Relaxed structures: I4/mmm NbGa3(001) on Cmc21 Ca3Ti2O7(100)

2 cells of NbGa3(001) on 1 of Ca3Ti2O7(100), with [1-10] along [010]; the film is strained by +1.7% and +1.0% in the plane and −0.6% along its normal. The learned potential PET-MAD placed the film on the substrate, for up to three pairs of terminations. DFT then relaxed up to 6 Å on each side of the interface, with the rest of the substrate held and the rest of the film rigid, and the same atoms of each slab alone.

The interface (12 Ca, 18 Ga, 6 Nb, 28 O and 8 Ti atoms), relaxed in r2SCAN+rVV10:
72
Lattice="5.3996 0 0 0 5.4357 0 0 0 44.8" pbc="T T F"
O 3.705 0.065 7.172
O 1.698 2.784 7.172
Ca 1.457 0.459 7.383
Ca 3.951 3.181 7.384
O 5.151 1.801 8.794
O 0.252 4.52 8.795
Ti 4.054 0.261 9.027
Ti 1.35 2.978 9.026
O 2.455 1.294 9.328
O 2.946 4.013 9.329
Ca 1.363 0.009 10.99
O 4.432 0.291 10.975
Ca 4.04 2.73 10.991
O 0.969 3.008 10.976
O 2.491 1.343 12.599
O 2.909 4.061 12.599
Ti 4.052 0.228 12.894
Ti 1.348 2.946 12.894
O 5.189 1.768 13.132
O 0.211 4.486 13.132
Ca 1.393 0.407 14.606
Ca 4.006 3.125 14.606
O 3.713 0.103 14.8
O 1.687 2.821 14.8
O 1.013 0.103 16.833
O 4.387 2.821 16.833
Ca 4.093 0.407 17.028
Ca 1.306 3.125 17.028
O 2.489 1.768 18.502
O 2.911 4.486 18.502
Ti 1.352 0.228 18.74
Ti 4.048 2.946 18.74
O 5.191 1.343 19.034
O 0.209 4.061 19.034
Ca 4.074 0.006 20.655
O 1.734 0.293 20.664
Ca 1.325 2.724 20.655
O 3.665 3.011 20.664
O 5.199 1.361 22.3
O 0.2 4.079 22.3
Ti 1.364 0.235 22.59
Ti 4.035 2.953 22.591
O 2.496 1.77 22.81
O 2.902 4.488 22.81
Ca 4.128 0.413 24.195
Ca 1.271 3.131 24.195
O 1.053 0.114 24.517
O 4.346 2.832 24.517
Nb 1.281 0.135 26.709
Nb 4.117 2.853 26.71
Ga 3.968 0.123 26.904
Ga 1.429 2.841 26.904
Ga 2.702 1.5 28.937
Ga 5.398 1.498 28.922
Ga 2.694 4.218 28.937
Ga 5.397 4.216 28.922
Ga 1.341 0.142 31.112
Nb 4.043 0.142 31.122
Nb 1.353 2.86 31.122
Ga 4.054 2.86 31.111
Ga 2.697 1.503 33.308
Ga 5.399 1.503 33.306
Ga 2.699 4.22 33.306
Ga 5.397 4.221 33.308
Nb 1.347 0.142 35.403
Nb 4.047 2.86 35.403
Ga 4.047 0.144 35.512
Ga 1.347 2.862 35.512
Ga 2.697 1.5 37.665
Ga 5.395 1.507 37.675
Ga 2.696 4.225 37.675
Ga 5.397 4.218 37.665

The strained slab of I4/mmm NbGa3(001) alone (18 Ga and 6 Nb atoms), relaxed in r2SCAN+rVV10:
24
Lattice="5.3996 0 0 0 5.4357 0 0 0 25.6" pbc="T T F"
Ga 4.044 0.192 7.277
Ga 1.344 2.91 7.27
Nb 1.344 0.193 7.722
Nb 4.044 2.91 7.722
Ga 2.694 1.552 9.754
Ga 5.396 1.554 9.755
Ga 2.692 4.268 9.755
Ga 5.394 4.269 9.755
Ga 1.343 0.192 11.898
Ga 4.043 2.91 11.898
Nb 4.043 0.192 11.999
Nb 1.343 2.91 12.001
Ga 2.692 1.552 14.157
Ga 5.394 1.552 14.155
Ga 2.694 4.27 14.155
Ga 5.392 4.27 14.157
Nb 1.342 0.192 16.252
Nb 4.042 2.909 16.252
Ga 4.043 0.193 16.361
Ga 1.343 2.911 16.361
Ga 2.693 1.55 18.514
Ga 5.391 1.556 18.524
Ga 2.691 4.274 18.524
Ga 5.393 4.268 18.514

The interface (12 Ca, 18 Ga, 6 Nb, 28 O and 8 Ti atoms), relaxed in r2SCAN+rVV10:
72
Lattice="5.3996 0 0 0 5.4357 0 0 0 44.8" pbc="T T F"
O 3.705 0.065 6.907
O 1.698 2.784 6.907
Ca 1.457 0.459 7.119
Ca 3.951 3.181 7.119
O 5.151 1.801 8.53
O 0.252 4.52 8.531
Ti 4.054 0.261 8.763
Ti 1.35 2.978 8.761
O 2.455 1.294 9.064
O 2.946 4.013 9.064
Ca 1.363 0.009 10.726
O 4.432 0.291 10.71
Ca 4.04 2.73 10.726
O 0.969 3.008 10.711
O 2.491 1.343 12.335
O 2.909 4.061 12.335
Ti 4.052 0.228 12.63
Ti 1.348 2.946 12.63
O 5.189 1.768 12.867
O 0.211 4.486 12.867
Ca 1.393 0.407 14.342
Ca 4.006 3.125 14.342
O 3.713 0.103 14.536
O 1.687 2.821 14.536
O 1.013 0.103 16.569
O 4.387 2.821 16.569
Ca 4.093 0.407 16.763
Ca 1.306 3.125 16.763
O 2.489 1.768 18.237
O 2.911 4.486 18.237
Ti 1.352 0.228 18.475
Ti 4.048 2.946 18.475
O 5.191 1.343 18.77
O 0.209 4.061 18.77
Ca 4.082 0.007 20.393
O 1.734 0.29 20.413
Ca 1.323 2.726 20.389
O 3.668 3.002 20.413
O 5.209 1.363 22.067
O 0.201 4.078 22.052
Ti 1.374 0.226 22.315
Ti 4.035 2.946 22.317
O 2.506 1.759 22.573
O 2.908 4.482 22.553
Ca 4.125 0.395 23.966
Ca 1.291 3.12 23.965
O 1.048 0.074 24.273
O 4.354 2.846 24.276
Ga 1.262 0.171 26.322
Ga 4.117 2.881 26.312
Ga 3.964 0.139 26.816
Ga 1.435 2.838 26.816
Nb 0 4.206 28.729
Nb 2.7 1.488 28.827
Ga 5.398 1.489 28.806
Ga 2.699 4.206 28.855
Ga 1.357 0.139 30.991
Ga 4.06 0.125 30.994
Ga 4.046 2.839 30.991
Ga 1.343 2.851 30.994
Nb 0.002 1.488 33.105
Nb 2.702 4.206 33.105
Ga 2.702 1.489 33.243
Ga 0.002 4.207 33.243
Ga 4.054 0.131 35.349
Ga 1.355 2.849 35.349
Ga 1.354 0.129 35.351
Ga 4.054 2.847 35.351
Nb 2.702 1.487 37.368
Nb 0.003 4.205 37.368
Ga 0.005 1.482 37.888
Ga 2.705 4.199 37.888

The strained slab of I4/mmm NbGa3(001) alone (18 Ga and 6 Nb atoms), relaxed in r2SCAN+rVV10:
24
Lattice="5.3996 0 0 0 5.4357 0 0 0 25.6" pbc="T T F"
Ga 1.359 0.143 7.135
Ga 4.059 0.143 7.136
Ga 1.358 2.862 7.138
Ga 4.058 2.86 7.134
Ga 0.008 1.502 9.286
Ga 2.709 4.22 9.286
Nb 2.708 1.502 9.359
Nb 0.009 4.219 9.359
Ga 1.358 0.142 11.529
Ga 4.058 0.143 11.53
Ga 1.359 2.861 11.53
Ga 4.059 2.861 11.529
Nb 0.008 1.501 13.66
Nb 2.708 4.219 13.66
Ga 2.708 1.502 13.798
Ga 0.008 4.22 13.798
Ga 1.36 0.142 15.907
Ga 4.061 0.144 15.905
Ga 1.361 2.862 15.905
Ga 4.06 2.86 15.907
Nb 2.709 1.5 17.923
Nb 0.009 4.218 17.923
Ga 0.012 1.495 18.443
Ga 2.711 4.213 18.443
